Relaxed crystal structures

Sr5Zr3F22 (P21212), relaxed in r2SCAN:
{"group": "P2_12_12", "cell": {"a": 7.643, "b": 10.333, "c": 10.257}, "sites": [["Sr", "2a", 0, 0, 0.0216], ["Sr", "2a", 0, 0, 0.461], ["Sr", "2b", 0, 0.5, 0.9371], ["Sr", "4c", 0.2358, 0.7057, 0.2529], ["Zr", "2b", 0, 0.5, 0.5386], ["Zr", "4c", 0.2463, 0.788, 0.7751], ["F", "4c", 0.0112, 0.7987, 0.8759], ["F", "4c", 0.028, 0.3425, 0.1237], ["F", "4c", 0.064, 0.158, 0.2923], ["F", "4c", 0.0671, 0.8471, 0.635], ["F", "4c", 0.088, 0.3896, 0.3702], ["F", "4c", 0.0906, 0.6104, 0.7073], ["F", "4c", 0.2121, 0.3916, 0.6005], ["F", "4c", 0.2138, 0.607, 0.4735], ["F", "4c", 0.2164, 0.9832, 0.8313], ["F", "4c", 0.2369, 0.8873, 0.1143], ["F", "4c", 0.2408, 0.1541, 0.0738]]}

GaZrF7 (P21/c), relaxed in r2SCAN:
{"group": "P2_1/c", "cell": {"a": 8.423, "b": 5.299, "c": 11.176, "beta": 118.07}, "sites": [["Zr", "4e", 0.1943, 0.2447, 0.2646], ["Ga", "4e", 0.2707, 0.7445, 0.0397], ["F", "4e", 0.0194, 0.7411, 0.9411], ["F", "4e", 0.026, 0.5909, 0.7283], ["F", "4e", 0.2552, 0.537, 0.1734], ["F", "4e", 0.2693, 0.0165, 0.1482], ["F", "4e", 0.2723, 0.0567, 0.4473], ["F", "4e", 0.2911, 0.5427, 0.4138], ["F", "4e", 0.479, 0.2266, 0.3602]]}

HfZrF8 (C2), relaxed in r2SCAN:
{"group": "I2", "cell": {"a": 9.549, "b": 9.945, "c": 7.704, "beta": 94.5}, "sites": [["Zr", "2a", 0, 0.2148, 0], ["Hf", "2b", 0, 0.7865, 0.5], ["Hf", "4c", 0.2051, 0.5719, 0.1223], ["Zr", "4c", 0.2057, 0.4292, 0.6223], ["F", "4c", 0.2489, 0.7501, 0.0005], ["F", "2a", 0, 0.6072, 0], ["F", "2b", 0, 0.3933, 0.5], ["F", "4c", 0.1163, 0.0538, 0.9115], ["F", "4c", 0.1179, 0.946, 0.4118], ["F", "4c", 0.1241, 0.1541, 0.224], ["F", "4c", 0.1225, 0.8471, 0.722], ["F", "4c", 0.1101, 0.2922, 0.7843], ["F", "4c", 0.1088, 0.7076, 0.2841], ["F", "4c", 0.118, 0.3808, 0.0861], ["F", "4c", 0.1187, 0.6218, 0.5852], ["F", "4c", 0.212, 0.5301, 0.8564], ["F", "4c", 0.2122, 0.4714, 0.3552]]}

TlZrF7 (P21/c), relaxed in PBEsol:
{"group": "P2_1/c", "cell": {"a": 8.897, "b": 5.602, "c": 12.046, "beta": 117.62}, "sites": [["Tl", "4e", 0.183, 0.242, 0.2663], ["Zr", "4e", 0.2732, 0.7418, 0.0457], ["F", "4e", 0.021, 0.7412, 0.945], ["F", "4e", 0.037, 0.5968, 0.7311], ["F", "4e", 0.2589, 0.5349, 0.1788], ["F", "4e", 0.273, 0.0191, 0.1509], ["F", "4e", 0.2715, 0.0614, 0.4542], ["F", "4e", 0.2865, 0.5448, 0.4184], ["F", "4e", 0.4728, 0.2233, 0.3631]]}

BeZrF6 (Pnma), relaxed in PBEsol:
{"group": "Pnma", "cell": {"a": 11.312, "b": 5.464, "c": 6.721}, "sites": [["Zr", "4c", 0.0606, 0.25, 0.1382], ["Be", "4c", 0.1414, 0.75, 0.4498], ["F", "4c", 0.9667, 0.25, 0.4107], ["F", "4c", 0.242, 0.25, 0.0665], ["F", "8d", 0.1353, 0.5244, 0.3067], ["F", "8d", 0.9191, -0.0012, 0.1032]]}
